Relaxed structures: Fm-3m Cu(110) on Fd-3m Y2Ti2O7(110)

8 cells of Cu(110) on 1 of Y2Ti2O7(110), with [001] along [1-10]; the film is strained by −0.2% and −0.2% in the plane and +0.4% along its normal. The learned potential PET-MAD placed the film on the substrate, for up to three pairs of terminations. DFT then relaxed up to 6 Å on each side of the interface, with the rest of the substrate held and the rest of the film rigid, and the same atoms of each slab alone.

The interface (Cu80O84Ti24Y24), relaxed in r2SCAN+rVV10:
212
Lattice="7.1271 0 0 0 10.0793 0 0 0 48" pbc="T T F"
O 2 2.576 6.768
O 5.124 2.575 6.765
Ti 3.562 3.559 7.122
Y 7.125 4.025 7.086
O 2.16 5.068 7.303
O 4.972 5.071 7.303
O 0.002 5.932 8.388
O 3.562 0.152 8.71
Y 1.793 1.359 8.743
Y 5.333 1.358 8.743
O 3.564 7.019 8.701
O 0 9.928 8.66
O 7.126 2.785 8.781
O 3.563 3.017 8.837
Ti 1.869 6.147 8.794
Ti 5.257 6.149 8.793
O 1.45 7.645 10.054
O 5.677 7.645 10.054
O 2 5.03 10.225
O 5.125 5.031 10.223
Y 3.565 8.757 10.243
Ti 0 8.946 10.223
Y 0.001 3.649 10.74
Ti 3.565 3.728 10.697
O 1.444 0.04 10.855
O 5.68 0.04 10.852
O 2.118 2.55 10.899
O 5.01 2.55 10.9
O 3.562 7.64 12.238
Ti 1.795 1.181 12.333
Ti 5.347 1.183 12.334
O 0 2.076 12.346
O 3.563 4.652 12.295
Y 5.402 6.449 12.3
Y 1.722 6.451 12.298
O 7.126 8.039 12.301
O 3.566 0.519 12.364
O 7.125 5.097 12.352
O 1.461 0 13.778
O 5.666 0 13.778
O 2.103 2.52 13.778
O 5.024 2.52 13.778
Y 0 3.78 14.099
Ti 3.564 3.78 14.099
Ti 0 8.819 14.099
Y 3.564 8.819 14.099
O 2.103 5.04 14.42
O 5.024 5.04 14.42
O 1.461 7.559 14.42
O 5.666 7.559 14.42
O 3.564 0 15.881
Y 1.782 1.26 15.881
Y 5.345 1.26 15.881
O 0 2.52 15.881
O 3.564 2.974 15.881
O 0 5.494 15.881
Ti 1.782 6.3 15.881
Ti 5.345 6.3 15.881
O 3.564 7.106 15.881
O 0 9.625 15.881
O 2.103 5.04 17.342
O 5.024 5.04 17.342
O 1.461 7.559 17.342
O 5.666 7.559 17.342
Y 0 3.78 17.663
Ti 3.564 3.78 17.663
Ti 0 8.819 17.663
Y 3.564 8.819 17.663
O 1.461 0 17.984
O 5.666 0 17.984
O 2.103 2.52 17.984
O 5.024 2.52 17.984
O 3.564 0.454 19.445
Ti 1.782 1.26 19.445
Ti 5.345 1.26 19.445
O 0 2.066 19.445
O 3.564 4.586 19.445
O 0 5.04 19.445
Y 1.782 6.3 19.445
Y 5.345 6.3 19.445
O 3.564 7.559 19.445
O 0 8.013 19.445
O 1.461 0 20.905
O 5.666 0 20.905
O 2.103 2.52 20.905
O 5.024 2.52 20.905
Y 0 3.78 21.226
Ti 3.564 3.78 21.226
Ti 0 8.819 21.226
Y 3.564 8.819 21.226
O 2.103 5.04 21.547
O 5.024 5.04 21.547
O 1.461 7.559 21.547
O 5.666 7.559 21.547
O 3.563 0.052 22.965
Y 1.83 1.385 22.996
Y 5.299 1.383 22.995
O 3.564 2.991 23.013
O 0 5.55 22.963
Ti 1.773 6.242 22.978
Ti 5.356 6.242 22.978
O 3.563 7.114 22.982
O -0.001 9.673 23.031
O 0 2.588 23.066
O 2.111 5.068 24.449
O 5.016 5.068 24.449
O 1.449 7.582 24.43
O 5.678 7.582 24.43
Y 3.563 8.698 24.602
Ti 0 8.759 24.69
Y 7.126 3.736 25.03
Ti 3.563 3.931 25.049
O 1.571 0.002 25.098
O 5.555 0.002 25.098
O 2.102 2.603 25.232
O 5.024 2.603 25.233
Ti 1.709 1.174 26.475
Ti 5.416 1.174 26.475
O 0 5.209 26.548
Y 1.778 6.387 26.526
Y 5.348 6.388 26.526
O 3.563 7.8 26.527
O 7.126 8.13 26.511
O -0.001 1.992 26.594
O 3.563 4.886 26.614
O 3.563 0.902 26.873
O 1.411 0.061 28.039
O 5.713 0.061 28.039
Y 3.562 9.135 28.247
Ti 7.126 8.699 28.303
O 1.551 7.509 28.513
O 5.575 7.508 28.513
Cu 1.655 0.659 30.01
Cu 5.468 0.659 30.01
Cu 1.76 3.199 30.078
Cu 5.362 3.199 30.077
Cu 1.772 5.692 30.071
Cu 5.35 5.692 30.071
Cu 1.742 8.149 30.338
Cu 5.381 8.15 30.338
Cu 3.561 1.892 31.165
Cu 3.561 4.435 31.22
Cu 7.125 1.956 31.307
Cu 7.125 4.441 31.258
Cu 3.561 9.496 31.29
Cu 3.561 6.93 31.378
Cu 7.125 9.473 31.384
Cu 7.125 6.899 31.455
Cu 1.79 0.677 32.531
Cu 5.332 0.677 32.531
Cu 1.804 3.18 32.554
Cu 5.319 3.18 32.554
Cu 1.795 5.684 32.581
Cu 5.327 5.684 32.581
Cu 1.794 8.234 32.687
Cu 5.329 8.234 32.687
Cu 3.561 1.933 33.802
Cu 7.125 1.936 33.825
Cu 3.561 4.439 33.819
Cu 7.125 4.435 33.815
Cu 3.561 6.953 33.891
Cu 7.125 6.959 33.904
Cu 3.561 9.515 33.87
Cu 7.125 9.51 33.887
Cu 1.782 0.689 35.108
Cu 5.34 0.689 35.108
Cu 1.782 3.187 35.115
Cu 5.34 3.187 35.115
Cu 1.779 5.697 35.124
Cu 5.343 5.697 35.124
Cu 1.783 8.239 35.156
Cu 5.339 8.239 35.156
Cu 3.561 1.934 36.399
Cu 7.125 1.934 36.399
Cu 3.561 4.454 36.399
Cu 7.125 4.454 36.399
Cu 3.561 6.973 36.399
Cu 7.125 6.973 36.399
Cu 3.561 9.493 36.399
Cu 7.125 9.493 36.399
Cu 1.779 0.674 37.639
Cu 5.343 0.674 37.639
Cu 1.779 3.194 37.639
Cu 5.343 3.194 37.639
Cu 1.779 5.714 37.639
Cu 5.343 5.714 37.639
Cu 1.779 8.234 37.639
Cu 5.343 8.234 37.639
Cu 3.561 1.935 38.877
Cu 7.124 1.935 38.877
Cu 3.561 4.455 38.877
Cu 7.124 4.455 38.877
Cu 3.561 6.975 38.877
Cu 7.124 6.975 38.877
Cu 3.561 9.495 38.877
Cu 7.124 9.495 38.877
Cu 1.778 0.672 40.175
Cu 5.342 0.672 40.175
Cu 1.778 3.192 40.175
Cu 5.342 3.192 40.175
Cu 1.778 5.712 40.175
Cu 5.342 5.712 40.175
Cu 1.778 8.232 40.175
Cu 5.342 8.232 40.175
Cu 3.559 1.931 41.314
Cu 7.123 1.931 41.314
Cu 3.559 4.45 41.314
Cu 7.123 4.45 41.314
Cu 3.559 6.97 41.314
Cu 7.123 6.97 41.314
Cu 3.559 9.49 41.314
Cu 7.123 9.49 41.314

The strained slab of Fm-3m Cu(110) alone (Cu80), relaxed in r2SCAN+rVV10:
80
Lattice="7.1271 0 0 0 10.0793 0 0 0 25.6" pbc="T T F"
Cu 1.778 0.692 7.187
Cu 5.343 0.692 7.187
Cu 1.778 3.212 7.187
Cu 5.343 3.212 7.188
Cu 1.779 5.732 7.187
Cu 5.343 5.732 7.187
Cu 1.778 8.252 7.187
Cu 5.343 8.251 7.187
Cu 3.561 1.952 8.334
Cu 7.124 1.952 8.335
Cu 3.561 4.472 8.334
Cu 7.124 4.472 8.334
Cu 3.561 6.992 8.334
Cu 7.124 6.992 8.335
Cu 3.561 9.512 8.333
Cu 7.124 9.512 8.335
Cu 1.779 0.693 9.628
Cu 5.342 0.694 9.628
Cu 1.779 3.213 9.628
Cu 5.342 3.213 9.628
Cu 1.779 5.733 9.628
Cu 5.342 5.733 9.628
Cu 1.779 8.253 9.628
Cu 5.342 8.253 9.628
Cu 3.561 1.954 10.88
Cu 7.124 1.954 10.88
Cu 3.561 4.474 10.88
Cu 7.124 4.474 10.88
Cu 3.561 6.994 10.88
Cu 7.124 6.994 10.88
Cu 3.561 9.514 10.88
Cu 7.124 9.513 10.88
Cu 1.779 0.695 12.16
Cu 5.342 0.695 12.16
Cu 1.779 3.215 12.16
Cu 5.343 3.215 12.16
Cu 1.779 5.735 12.16
Cu 5.343 5.734 12.16
Cu 1.779 8.254 12.16
Cu 5.342 8.254 12.16
Cu 3.561 1.956 13.425
Cu 7.124 1.956 13.425
Cu 3.561 4.475 13.425
Cu 7.124 4.475 13.425
Cu 3.561 6.995 13.425
Cu 7.124 6.995 13.425
Cu 3.561 9.515 13.425
Cu 7.124 9.515 13.425
Cu 1.779 0.696 14.665
Cu 5.342 0.696 14.665
Cu 1.779 3.216 14.665
Cu 5.342 3.216 14.665
Cu 1.779 5.735 14.665
Cu 5.342 5.735 14.665
Cu 1.779 8.255 14.665
Cu 5.342 8.255 14.665
Cu 3.56 1.957 15.903
Cu 7.124 1.957 15.903
Cu 3.56 4.476 15.903
Cu 7.124 4.476 15.903
Cu 3.56 6.996 15.903
Cu 7.124 6.996 15.903
Cu 3.56 9.516 15.903
Cu 7.124 9.516 15.903
Cu 1.778 0.694 17.201
Cu 5.341 0.694 17.201
Cu 1.778 3.214 17.201
Cu 5.341 3.214 17.201
Cu 1.778 5.733 17.201
Cu 5.341 5.733 17.201
Cu 1.778 8.253 17.201
Cu 5.341 8.253 17.201
Cu 3.559 1.952 18.339
Cu 7.122 1.952 18.339
Cu 3.559 4.472 18.339
Cu 7.122 4.472 18.339
Cu 3.559 6.992 18.339
Cu 7.122 6.992 18.339
Cu 3.559 9.512 18.339
Cu 7.122 9.512 18.339
